Relaxed structures from a DFT study of F on O's site in amorphous In-Ga-Zn oxide (In:Ga:Zn = 1:2:1)

They can include metastable forms and reference structures, such as a clean host or a free molecule. Learned potentials proposed many of the starting structures, and made any amorphous part.

A periodic cell (FGa36In18O98Zn18, charge +1), relaxed in r2SCAN:
171
Lattice="12.8828 0 0 0 12.8828 0 0 0 12.8828" pbc="T T T"
O 11.232 0.097 0.064
O 3.722 5.691 0.256
O 3.342 2.674 0.572
Ga 1.208 9.226 0.61
O 12.725 5.243 0.814
O 9.39 6.877 0.811
Zn 4.81 1.351 0.909
Ga 4.606 7.316 0.868
In 1.744 6.295 0.95
In 8.23 10.386 1.045
O 6.396 6.704 1.083
In 11.02 8.137 1.218
O 10.294 10.121 1.169
O 8.799 2.015 1.335
Ga 9.331 3.819 1.296
Ga 6.208 4.829 1.425
Ga 2.305 12.011 1.426
Zn 12.21 1.027 1.541
O 2.468 10.194 1.52
Ga 5.092 11.046 1.606
O 0.275 8.098 1.741
O 4.03 12.525 1.919
O 3.162 7.503 1.997
F 6.824 11.637 2.025
O 7.886 4.645 2.12
O 1.015 0.114 2.221
Zn 8.167 6.906 2.316
O 5.953 1.641 2.44
Zn 3.302 3.745 2.369
O 5.192 9.415 2.376
Ga 12.531 4.43 2.515
O 10.64 3.939 2.588
O 1.747 4.906 2.613
O 8.022 9.015 2.738
Ga 7.746 1.505 2.775
O 12.84 2.601 2.845
O 4.976 4.739 2.815
Zn 3.303 9.092 3.016
O 11.131 0.444 3.208
O 11.089 8.031 3.34
Ga 1.38 1.581 3.426
Ga 12.855 8.559 3.539
O 3.058 2.233 3.552
Ga 6.412 9.008 3.819
O 8.117 0.03 3.882
Zn 4.713 1.275 3.931
Zn 12.587 11.952 3.853
In 10.737 2.357 4.032
O 8.835 6.441 4.026
O 0.566 10.241 3.95
O 8.503 2.605 4.147
O 12.375 5.44 4.069
O 10.728 10.826 4.056
Zn 8.281 4.512 4.213
Ga 5.18 5.695 4.387
O 5.377 7.542 4.405
In 9.594 9.143 4.386
Ga 9.822 12.337 4.371
In 1.55 5.721 4.541
Zn 10.736 6.189 4.665
O 1.144 7.734 4.713
O 0.776 0.601 4.842
O 5.978 10.566 4.834
O 3.371 9.594 4.864
O 6.678 5.125 5.339
O 3.876 12.74 5.273
O 3.563 5.779 5.386
O 7.711 8.775 5.376
O 5.703 1.933 5.583
Ga 4.348 10.986 5.6
O 10.019 0.791 5.685
In 7.814 1.099 5.782
O 1.453 4.002 5.752
In 1.394 9.591 5.833
O 11.39 2.963 5.902
O 10.257 7.777 5.96
Ga 2.09 0.279 6.067
O 9.441 4.989 6.057
In 8.176 6.746 6.066
In 4.004 7.799 6.122
O 8.987 11.208 6.08
Ga 7.263 10.598 6.173
Zn 6.451 3.587 6.568
O 1.495 11.555 6.64
Ga 0.039 3.541 6.779
O 6.523 12.492 6.752
Ga 4.889 0.796 6.856
In 3.131 3.645 6.869
Ga 11.312 1.2 7.022
O 12.555 9.444 7.048
O 3.076 1.516 7.06
O 7.904 2.549 7.299
O 0.248 1.748 7.408
Ga 10.098 3.923 7.388
Ga 11.026 8.524 7.421
O 2.66 8.792 7.352
O 4.357 10.963 7.442
O 5.398 7.204 7.53
O 4.93 4.019 7.624
O 11.383 12.3 7.612
O 11.914 4.736 7.77
Ga 9.734 11.452 7.766
O 6.998 9.966 7.885
O 10.398 2.245 8.244
O 8.046 7.091 8.15
In 0.104 11.15 8.184
Ga 6.623 8.274 8.394
O 10.156 9.801 8.498
O 1.882 3.855 8.594
Zn 5.247 5.562 8.673
Ga 3.213 10.105 8.71
O 5.185 0.781 8.762
In 5.991 11.65 8.759
O 11.14 7.387 8.893
O 8.719 12.477 8.928
In 8.58 1.692 9.145
O 9.417 4.47 9.107
Ga 12.09 5.864 9.192
In 1.081 1.871 9.279
O 1.886 11.306 9.27
Ga 8.336 5.874 9.512
O 0.93 6.45 9.646
Ga 2.253 5.128 9.863
O 6.702 5.145 9.954
O 3.851 6.025 9.98
O 2.85 8.709 9.992
O 5.947 8.325 10.096
O 0.041 9.521 10.142
O 4.474 10.76 10.099
O 12.807 0.075 10.247
Ga 4.425 1.594 10.219
O 12.411 2.778 10.392
In 10.882 8.891 10.385
O 2.615 1.373 10.511
Zn 10.406 3.534 10.534
Ga 1.192 8.109 10.462
O 4.581 3.387 10.617
Ga 4.237 7.698 10.614
O 6.949 11.223 10.565
O 7.292 2.096 10.692
Zn 8.832 11.521 10.681
O 11.558 5.245 10.854
Ga 6.425 3.651 10.985
O 8.864 6.761 11.023
O 10.047 1.641 11.054
In 0.933 11.368 11.095
O 10.466 10.743 11.199
Ga 11.847 1.172 11.374
Ga 5.96 9.761 11.43
O 2.021 4.371 11.54
Zn 3.918 11.894 11.531
O 4.984 0.747 11.848
In 0.015 4.005 12.047
Zn 6.621 12.644 11.958
Ga 10.291 6.102 12.069
O 11.325 7.714 12.068
Ga 3.85 4.07 12.249
O 1.549 7.868 12.288
O 4.672 8.374 12.264
Zn 2.043 1.55 12.393
O 7.475 9.223 12.43
O 9.902 4.296 12.515
Zn 7.719 7.357 12.488
O 2.272 12.376 12.464
Zn 9.299 0.975 12.712
O 5.328 11.076 12.691
O 8.348 12.188 12.668
O 0.155 1.979 12.789
O 5.849 3.935 12.766
Ga 11.175 11.151 12.842
O 0.085 10.579 12.86

A periodic cell (FGa36In18O98Zn18, charge +1), relaxed in HSE06:
171
Lattice="12.8828 0 0 0 12.8828 0 0 0 12.8828" pbc="T T T"
O 11.225 0.097 0.082
O 3.692 5.667 0.26
O 3.337 2.665 0.569
Ga 1.192 9.23 0.6
O 12.756 5.228 0.832
O 9.388 6.893 0.81
Ga 4.594 7.274 0.834
Zn 4.798 1.348 0.909
In 1.742 6.303 0.972
In 8.238 10.373 1.032
O 6.383 6.692 1.075
In 11.011 8.147 1.205
O 10.291 10.123 1.162
O 8.801 2.016 1.348
Ga 9.346 3.813 1.312
Ga 6.218 4.822 1.419
Ga 2.3 12.001 1.402
O 2.442 10.19 1.521
Zn 12.215 1.029 1.552
Ga 5.11 11.06 1.597
O 0.257 8.11 1.731
O 4.024 12.517 1.879
O 3.176 7.503 1.979
F 6.847 11.639 2.002
O 7.896 4.65 2.114
O 1.027 0.114 2.209
Zn 8.18 6.898 2.321
O 5.962 1.632 2.433
Zn 3.308 3.758 2.373
O 5.2 9.459 2.403
Ga 12.546 4.421 2.531
O 10.657 3.916 2.599
O 1.758 4.921 2.634
O 8.022 9.011 2.733
Ga 7.749 1.514 2.789
O 12.86 2.597 2.846
O 4.995 4.743 2.814
Zn 3.323 9.097 2.994
O 11.14 0.447 3.237
O 11.085 8.034 3.319
Ga 1.393 1.572 3.411
O 3.064 2.231 3.539
Ga 12.845 8.562 3.528
Ga 6.427 9.023 3.821
O 8.12 0.046 3.9
Zn 4.727 1.299 3.936
Zn 12.591 11.956 3.864
In 10.732 2.354 4.047
O 8.85 6.437 4.035
O 0.543 10.235 3.963
O 12.387 5.432 4.077
O 10.694 10.824 4.073
O 8.511 2.61 4.153
Zn 8.275 4.515 4.222
Ga 5.191 5.716 4.379
O 5.42 7.555 4.413
In 9.602 9.125 4.367
Ga 9.818 12.344 4.394
In 1.558 5.731 4.55
Zn 10.751 6.184 4.679
O 1.119 7.731 4.701
O 0.811 0.598 4.834
O 3.381 9.58 4.857
O 5.998 10.554 4.863
O 6.682 5.134 5.337
O 3.566 5.838 5.34
O 3.902 12.716 5.256
O 7.753 8.787 5.379
O 5.715 1.915 5.58
Ga 4.36 10.966 5.599
O 10.024 0.809 5.691
In 7.818 1.084 5.798
O 1.468 4.052 5.803
In 1.403 9.567 5.816
O 11.403 2.972 5.898
Ga 2.138 0.247 6.025
O 10.279 7.785 5.959
O 9.447 4.997 6.075
In 8.203 6.754 6.062
In 4.013 7.801 6.112
O 8.98 11.264 6.114
Ga 7.285 10.595 6.19
Zn 6.437 3.58 6.552
O 1.523 11.536 6.601
Ga 0.037 3.556 6.781
O 6.516 12.49 6.774
Ga 4.91 0.782 6.857
In 3.105 3.592 6.917
Ga 11.31 1.23 7.028
O 3.095 1.49 7.028
O 12.571 9.451 7.044
O 7.856 2.511 7.311
O 2.661 8.786 7.331
O 0.236 1.782 7.435
Ga 10.12 3.957 7.413
Ga 11.042 8.537 7.419
O 4.347 10.945 7.437
O 5.373 7.224 7.542
O 4.905 4.045 7.579
O 11.402 12.326 7.61
O 11.919 4.749 7.782
Ga 9.755 11.476 7.783
O 6.99 9.962 7.887
O 8.029 7.079 8.139
In 0.124 11.173 8.118
O 10.374 2.267 8.232
Ga 6.619 8.272 8.388
O 10.184 9.819 8.492
O 1.88 3.837 8.625
Zn 5.225 5.565 8.657
Ga 3.192 10.093 8.697
O 5.16 0.76 8.768
In 5.951 11.627 8.756
O 11.156 7.407 8.894
O 8.762 12.498 8.953
In 8.57 1.698 9.137
O 9.422 4.486 9.118
Ga 12.084 5.876 9.209
In 1.039 1.887 9.311
O 1.853 11.288 9.251
Ga 8.312 5.867 9.507
O 0.927 6.442 9.663
Ga 2.247 5.122 9.877
O 6.685 5.126 9.922
O 3.842 6.017 9.985
O 2.849 8.689 9.972
O 5.949 8.324 10.089
O 4.449 10.749 10.088
Ga 4.404 1.577 10.221
O 0.06 9.506 10.169
O 12.8 0.102 10.276
O 12.391 2.797 10.416
In 10.919 8.912 10.377
O 2.594 1.371 10.499
Ga 1.203 8.098 10.475
O 6.936 11.208 10.542
O 4.57 3.366 10.623
Zn 10.386 3.548 10.567
Ga 4.242 7.695 10.59
O 7.303 2.12 10.68
Zn 8.827 11.522 10.68
O 11.556 5.26 10.867
Ga 6.407 3.65 10.973
O 8.825 6.717 11.036
O 10.043 1.654 11.077
In 0.904 11.373 11.072
O 10.46 10.733 11.207
Ga 11.833 1.189 11.401
Ga 5.965 9.747 11.424
O 2.01 4.348 11.538
Zn 3.915 11.879 11.534
O 4.979 0.732 11.839
Zn 6.609 12.613 11.939
In 0.009 4.016 12.058
Ga 10.271 6.111 12.065
O 11.29 7.726 12.061
Ga 3.837 4.053 12.247
O 4.68 8.344 12.246
O 1.548 7.864 12.3
Zn 2.029 1.543 12.384
O 7.47 9.221 12.432
O 2.255 12.354 12.441
O 9.927 4.307 12.543
Zn 7.704 7.353 12.493
Zn 9.289 0.967 12.725
O 5.325 11.054 12.681
O 8.343 12.177 12.652
O 0.145 1.99 12.792
O 5.843 3.952 12.753
O 0.078 10.582 12.842
Ga 11.172 11.155 12.839

A periodic cell (FGa36In18O98Zn18, charge -1), relaxed in r2SCAN:
171
Lattice="12.8828 0 0 0 12.8828 0 0 0 12.8828" pbc="T T T"
O 3.722 5.651 0.273
O 3.339 2.658 0.575
Ga 1.295 9.16 0.601
O 12.72 5.198 0.803
O 9.431 6.781 0.832
Ga 4.633 7.242 0.859
Zn 4.792 1.326 0.993
In 1.745 6.252 0.95
O 6.421 6.688 1.083
O 10.532 9.918 1.063
In 11.133 7.955 1.179
In 8.459 10.586 1.221
O 8.612 2.125 1.276
Zn 12.2 0.952 1.421
Ga 9.33 3.863 1.376
Ga 2.296 11.996 1.389
Ga 6.224 4.825 1.477
O 2.482 10.183 1.548
Ga 5.054 11.03 1.538
F 6.649 11.953 1.687
O 0.369 8.028 1.755
O 4.01 12.512 1.851
O 3.19 7.496 1.964
O 1.079 0.235 2.054
O 7.878 4.684 2.216
Zn 8.167 6.908 2.333
Zn 3.295 3.739 2.374
O 5.224 9.453 2.385
Ga 12.5 4.414 2.537
O 5.822 1.774 2.584
O 1.745 4.903 2.614
O 10.606 3.971 2.688
Ga 7.643 1.621 2.801
O 4.95 4.773 2.824
O 8.033 8.945 2.775
O 11.046 0.422 2.923
O 12.762 2.592 2.884
Zn 3.344 9.065 2.994
Ga 9.596 12.091 3.026
O 11.11 7.982 3.321
Ga 1.303 1.534 3.387
Ga 12.868 8.508 3.55
O 2.929 2.284 3.563
O 8.078 0.071 3.766
Ga 6.446 9.034 3.812
Zn 4.553 1.32 4.03
O 12.414 5.501 4.049
O 0.409 10.219 4.024
In 10.764 2.251 4.053
O 8.806 6.482 4.06
O 10.527 10.935 4.146
O 8.52 2.581 4.184
Zn 12.268 11.9 4.207
Zn 8.31 4.49 4.291
In 9.602 9.112 4.34
Ga 5.207 5.689 4.413
O 5.492 7.542 4.431
In 1.591 5.684 4.563
Zn 10.72 6.155 4.649
O 1.167 7.714 4.745
O 0.608 0.567 4.791
O 3.349 9.574 4.827
O 5.93 10.603 4.8
O 3.522 12.686 4.92
O 3.584 5.893 5.341
O 6.659 5.042 5.373
O 7.73 8.884 5.432
Ga 4.257 11.083 5.424
O 10.351 0.799 5.599
In 8.225 0.707 5.786
O 11.402 3.237 5.814
O 1.583 3.956 5.781
In 1.368 9.563 5.844
O 4.964 2.053 5.855
O 10.236 7.782 5.94
Ga 1.951 0.161 5.999
O 9.405 5.066 6.043
In 8.112 6.79 6.06
In 4.064 7.845 6.092
Ga 7.178 10.644 6.177
O 8.809 11.453 6.291
Zn 6.382 3.374 6.54
O 1.182 11.519 6.575
Ga 0.097 3.534 6.719
O 6.452 12.564 6.709
In 3.286 3.318 6.816
Ga 4.726 0.566 7.057
Ga 11.336 1.112 7.091
O 12.559 9.309 7.114
O 7.829 2.28 7.154
Ga 10.23 3.993 7.245
O 4.157 11.482 7.24
O 2.828 1.219 7.287
O 2.83 8.985 7.337
O 0.181 1.753 7.367
Ga 10.972 8.478 7.427
O 5.421 7.229 7.532
O 4.968 4.056 7.651
O 12.015 4.736 7.788
O 6.725 9.998 7.842
Ga 9.64 11.424 7.91
O 11.273 12.279 7.856
O 10.378 2.293 8.175
O 8.066 7.162 8.157
In 12.877 11.038 8.252
Ga 6.616 8.299 8.429
O 10.078 9.734 8.507
O 2.023 3.756 8.568
Ga 3.268 10.325 8.617
Zn 5.253 5.584 8.662
O 5.319 0.877 8.873
O 11.099 7.327 8.89
In 6.228 11.783 8.859
O 9.403 4.473 8.957
O 8.544 12.507 9.012
In 8.511 1.778 9.07
In 1.241 1.731 9.159
Ga 12.164 5.888 9.188
O 1.834 11.341 9.195
Ga 8.389 5.891 9.478
O 1.002 6.451 9.613
Ga 2.312 5.068 9.81
O 4.498 10.998 9.859
Zn 10.698 3.386 10.041
O 6.739 5.205 9.953
O 3.852 6.079 9.96
O 2.892 8.856 10.015
O 5.982 8.342 10.143
O 0.024 9.472 10.1
O 12.867 0.051 10.169
Ga 4.489 1.6 10.331
O 12.579 2.698 10.3
Ga 1.26 8.127 10.431
In 10.858 8.79 10.416
O 2.686 1.356 10.558
Ga 4.234 7.757 10.595
O 4.641 3.407 10.658
O 7.017 11.049 10.655
O 7.495 2.284 10.815
O 11.553 5.121 10.764
Zn 8.884 11.633 10.813
O 10.129 1.684 10.914
Ga 6.463 3.765 11.045
O 8.914 6.767 11.014
In 0.977 11.365 11.062
O 10.477 10.664 11.152
Ga 11.874 1.114 11.32
Zn 3.927 11.902 11.427
O 2.038 4.38 11.518
Ga 6.128 9.634 11.586
O 5.055 0.728 11.922
In 0.018 3.966 12.001
Ga 10.303 5.958 12.034
O 11.397 7.53 12.017
Zn 6.58 12.461 12.117
Zn 8.816 1.513 12.332
Ga 3.841 4.044 12.266
O 1.612 7.814 12.258
O 4.738 8.313 12.274
Zn 2.023 1.516 12.419
O 2.306 12.343 12.418
O 8.415 12.484 12.51
O 9.926 4.234 12.588
Zn 7.876 7.418 12.576
O 5.199 10.952 12.601
O 7.589 9.285 12.688
O 0.144 1.997 12.758
O 5.874 3.946 12.813
O 0.208 10.469 12.77
Ga 11.29 11.045 12.766
O 11.451 12.837 12.779

A periodic cell (FGa36In18O98Zn18, charge -1), relaxed in HSE06:
171
Lattice="12.8828 0 0 0 12.8828 0 0 0 12.8828" pbc="T T T"
O 3.694 5.634 0.275
O 3.339 2.655 0.572
Ga 1.273 9.164 0.587
O 12.756 5.182 0.82
O 9.429 6.801 0.835
Ga 4.622 7.211 0.827
Zn 4.785 1.324 0.996
In 1.742 6.264 0.975
O 6.408 6.684 1.079
O 10.539 9.928 1.057
In 11.119 7.974 1.17
In 8.468 10.582 1.238
O 8.604 2.133 1.282
Zn 12.196 0.951 1.437
Ga 9.34 3.858 1.391
Ga 2.287 11.99 1.368
Ga 6.23 4.826 1.471
O 2.444 10.183 1.548
Ga 5.074 11.058 1.532
F 6.638 12.024 1.636
O 0.35 8.034 1.742
O 3.995 12.508 1.824
O 3.201 7.506 1.942
O 1.083 0.235 2.043
O 7.884 4.695 2.206
Zn 8.178 6.898 2.342
Zn 3.299 3.744 2.382
O 5.239 9.509 2.411
Ga 12.508 4.403 2.549
O 5.824 1.777 2.588
O 1.759 4.918 2.633
O 10.619 3.951 2.697
Ga 7.641 1.629 2.809
O 4.965 4.78 2.824
O 8.034 8.925 2.79
O 11.03 0.42 2.943
O 12.767 2.584 2.896
Zn 3.365 9.082 2.966
Ga 9.573 12.089 3.041
O 11.104 7.986 3.306
Ga 1.305 1.521 3.385
Ga 12.859 8.504 3.538
O 2.923 2.28 3.558
O 8.071 0.089 3.788
Ga 6.456 9.04 3.823
Zn 4.551 1.328 4.037
O 0.392 10.206 4.028
In 10.755 2.249 4.069
O 12.424 5.489 4.055
O 8.82 6.471 4.07
O 8.527 2.591 4.176
O 10.502 10.931 4.16
Zn 12.256 11.888 4.2
Zn 8.302 4.493 4.3
In 9.607 9.103 4.333
Ga 5.215 5.703 4.411
O 5.512 7.551 4.44
In 1.594 5.689 4.571
Zn 10.732 6.149 4.654
O 1.148 7.708 4.732
O 0.627 0.549 4.788
O 3.358 9.564 4.817
O 5.947 10.587 4.833
O 3.541 12.662 4.902
O 3.584 5.935 5.31
O 6.659 5.049 5.374
O 7.76 8.881 5.444
Ga 4.268 11.066 5.423
O 10.338 0.82 5.623
In 8.223 0.694 5.804
O 11.411 3.229 5.829
O 1.595 3.988 5.815
In 1.377 9.544 5.822
O 4.964 2.033 5.864
O 10.256 7.788 5.94
Ga 1.979 0.132 5.974
O 9.418 5.066 6.053
In 8.152 6.794 6.061
In 4.071 7.85 6.085
Ga 7.199 10.632 6.196
O 8.812 11.467 6.315
Zn 6.366 3.368 6.536
O 1.215 11.493 6.552
Ga 0.103 3.545 6.728
O 6.454 12.549 6.733
In 3.269 3.279 6.836
Ga 4.73 0.552 7.06
Ga 11.337 1.137 7.101
O 12.579 9.301 7.104
O 7.803 2.253 7.162
O 4.154 11.477 7.231
O 2.831 1.2 7.261
Ga 10.246 4.006 7.259
O 2.835 8.99 7.315
O 0.177 1.777 7.393
Ga 10.992 8.482 7.425
O 4.937 4.069 7.613
O 5.389 7.248 7.551
O 12.021 4.747 7.794
O 11.304 12.289 7.848
O 6.736 9.99 7.851
Ga 9.668 11.44 7.915
O 8.048 7.146 8.148
O 10.361 2.303 8.182
In 0.012 11.035 8.203
Ga 6.612 8.292 8.425
O 10.116 9.75 8.498
O 2.023 3.743 8.58
Zn 5.232 5.58 8.645
Ga 3.252 10.323 8.603
O 5.302 0.854 8.88
O 11.114 7.345 8.895
In 6.205 11.763 8.854
O 9.424 4.498 8.959
O 8.573 12.511 9.017
In 8.507 1.764 9.065
In 1.209 1.758 9.19
Ga 12.157 5.892 9.2
O 1.811 11.327 9.187
Ga 8.369 5.881 9.475
O 0.998 6.445 9.621
Ga 2.305 5.064 9.812
O 4.477 10.995 9.844
O 6.726 5.174 9.915
O 3.845 6.071 9.963
O 2.899 8.836 9.994
Zn 10.684 3.4 10.063
O 5.992 8.342 10.14
O 0.046 9.465 10.096
O 12.87 0.085 10.196
Ga 4.474 1.583 10.333
O 12.569 2.724 10.319
Ga 1.275 8.12 10.431
In 10.908 8.815 10.406
O 2.673 1.355 10.548
Ga 4.245 7.753 10.573
O 7.003 11.044 10.641
O 4.637 3.385 10.665
O 7.505 2.301 10.795
O 11.556 5.138 10.78
Zn 8.878 11.627 10.807
O 10.136 1.703 10.932
Ga 6.451 3.76 11.033
O 8.867 6.715 11.034
In 0.954 11.378 11.043
O 10.478 10.66 11.152
Ga 11.87 1.135 11.345
Zn 3.93 11.886 11.431
O 2.033 4.359 11.506
Ga 6.137 9.625 11.587
O 5.051 0.715 11.916
In 0.017 3.979 12.011
Ga 10.283 5.967 12.035
O 11.358 7.547 12.012
Zn 6.577 12.443 12.107
Zn 8.809 1.514 12.334
Ga 3.83 4.035 12.262
O 1.602 7.814 12.261
O 4.749 8.288 12.255
Zn 2.015 1.514 12.413
O 2.293 12.326 12.398
O 8.412 12.496 12.481
O 9.958 4.248 12.62
Zn 7.865 7.424 12.587
O 5.196 10.929 12.598
O 7.592 9.298 12.697
O 0.198 10.468 12.739
O 0.139 2.011 12.761
O 5.872 3.971 12.798
Ga 11.286 11.055 12.76
O 11.453 12.841 12.792

A periodic cell (Ga36In18O99Zn18), relaxed in r2SCAN:
171
Lattice="12.8828 0 0 0 12.8828 0 0 0 12.8828" pbc="T T T"
O 11.385 0.09 0.011
O 3.664 5.629 0.311
O 3.355 2.664 0.577
Ga 1.157 9.206 0.594
O 12.724 5.204 0.808
O 9.38 6.86 0.87
Ga 4.597 7.215 0.868
Zn 4.796 1.331 1.019
In 1.707 6.316 0.995
O 6.398 6.684 1.145
In 10.981 8.164 1.216
O 10.295 10.165 1.177
In 8.249 10.557 1.165
O 8.659 2.031 1.292
Ga 9.303 3.803 1.38
Ga 2.293 11.987 1.424
Zn 12.195 1.002 1.521
Ga 6.222 4.807 1.501
O 2.378 10.173 1.533
Ga 5.219 11.164 1.621
O 6.845 12.017 1.573
O 0.262 8.05 1.742
O 3.991 12.531 1.893
O 3.188 7.501 2.008
O 0.995 0.08 2.247
O 7.879 4.648 2.229
Zn 3.268 3.772 2.347
Zn 8.123 6.93 2.354
O 5.226 9.533 2.424
Ga 12.514 4.424 2.528
O 5.872 1.697 2.607
O 1.712 4.921 2.64
Ga 7.675 1.348 2.728
O 10.6 3.941 2.683
O 12.785 2.583 2.842
O 4.946 4.745 2.84
O 8.04 9.083 2.791
Zn 3.339 9.149 2.94
O 11.11 0.408 3.186
O 11.074 8.015 3.334
Ga 1.326 1.562 3.436
O 2.962 2.287 3.532
Ga 12.849 8.505 3.55
Ga 6.424 9.069 3.835
Zn 12.605 11.915 3.852
O 8.13 12.815 3.89
Zn 4.577 1.321 4.038
O 0.554 10.189 3.95
In 10.77 2.331 4.069
O 12.368 5.437 4.085
O 8.774 6.498 4.063
O 8.445 2.502 4.157
O 10.747 10.784 4.181
Zn 8.245 4.449 4.267
Ga 5.178 5.707 4.4
O 5.489 7.546 4.41
In 9.578 9.102 4.4
Ga 9.864 12.322 4.353
In 1.553 5.676 4.599
Zn 10.694 6.16 4.644
O 1.084 7.689 4.782
O 3.354 9.57 4.824
O 5.919 10.621 4.846
O 0.654 0.628 4.862
O 3.578 12.712 5.004
O 3.56 5.908 5.34
O 6.642 5.069 5.373
O 7.703 8.868 5.437
Ga 4.243 11.067 5.476
O 10.106 0.81 5.662
In 7.917 1.038 5.784
O 1.551 3.91 5.76
In 1.381 9.542 5.843
O 5.059 2.054 5.867
O 11.443 3.028 5.933
Ga 1.978 0.181 6.048
O 9.415 4.989 5.99
O 10.225 7.745 5.976
In 8.098 6.764 6.068
In 4.076 7.857 6.082
O 8.917 11.355 6.145
Ga 7.205 10.701 6.168
Zn 6.321 3.51 6.617
O 1.29 11.494 6.593
O 6.515 12.6 6.702
In 3.253 3.313 6.809
Ga 0.153 3.522 6.857
Ga 4.742 0.574 7.066
Ga 11.327 1.198 7.058
O 12.569 9.323 7.106
O 2.879 1.238 7.311
O 7.787 2.473 7.277
Ga 10.203 3.992 7.29
O 2.858 9.006 7.341
O 4.242 11.477 7.304
O 0.209 1.721 7.448
Ga 10.984 8.488 7.435
O 5.468 7.251 7.495
O 4.867 4.12 7.67
O 11.301 12.317 7.731
O 11.986 4.761 7.776
Ga 9.667 11.453 7.825
O 6.854 10.055 7.863
O 10.342 2.292 8.202
O 8.077 7.166 8.163
In 0.002 11.073 8.211
Ga 6.642 8.34 8.403
O 1.91 3.765 8.519
O 10.127 9.79 8.494
Zn 5.265 5.637 8.667
Ga 3.235 10.329 8.663
O 5.355 0.866 8.884
O 11.095 7.362 8.92
In 6.169 11.757 8.902
O 9.462 4.538 8.99
O 8.557 12.482 8.952
In 8.519 1.74 9.123
In 1.225 1.712 9.243
Ga 12.12 5.891 9.212
O 1.8 11.364 9.234
Ga 8.387 5.911 9.501
O 0.973 6.447 9.618
Ga 2.285 5.067 9.769
O 6.742 5.179 9.927
O 3.83 6.07 9.935
O 4.454 10.986 9.924
O 2.87 8.841 10.014
O 5.939 8.395 10.089
O 0.036 9.481 10.119
O 12.834 0.077 10.243
Zn 10.647 3.444 10.153
O 12.55 2.738 10.338
Ga 4.541 1.561 10.373
Ga 1.247 8.116 10.442
In 10.884 8.842 10.425
O 2.724 1.333 10.571
Ga 4.222 7.747 10.566
O 4.663 3.378 10.664
O 6.966 11.113 10.716
Zn 8.847 11.569 10.734
O 11.556 5.182 10.833
O 10.128 1.699 10.934
O 7.501 2.256 10.856
Ga 6.478 3.75 11.047
O 8.882 6.738 11.059
O 10.489 10.712 11.15
In 0.903 11.35 11.102
Ga 11.878 1.17 11.388
O 2.063 4.337 11.461
Zn 3.916 11.897 11.517
Ga 6.048 9.651 11.581
O 5.099 0.698 11.97
In 0.058 3.991 12.015
Ga 10.293 6.013 12.11
O 11.319 7.64 12.096
Ga 3.842 4.051 12.251
O 1.554 7.851 12.279
O 4.752 8.225 12.25
Zn 6.642 12.43 12.329
Zn 8.881 1.398 12.367
Zn 2.052 1.525 12.414
O 2.244 12.348 12.46
O 8.586 12.353 12.511
O 9.9 4.27 12.62
Zn 7.785 7.359 12.565
O 7.538 9.224 12.609
O 5.122 10.892 12.666
O 0.195 2.016 12.797
O 5.874 3.992 12.805
O 0.023 10.507 12.814
Ga 11.123 11.196 12.805
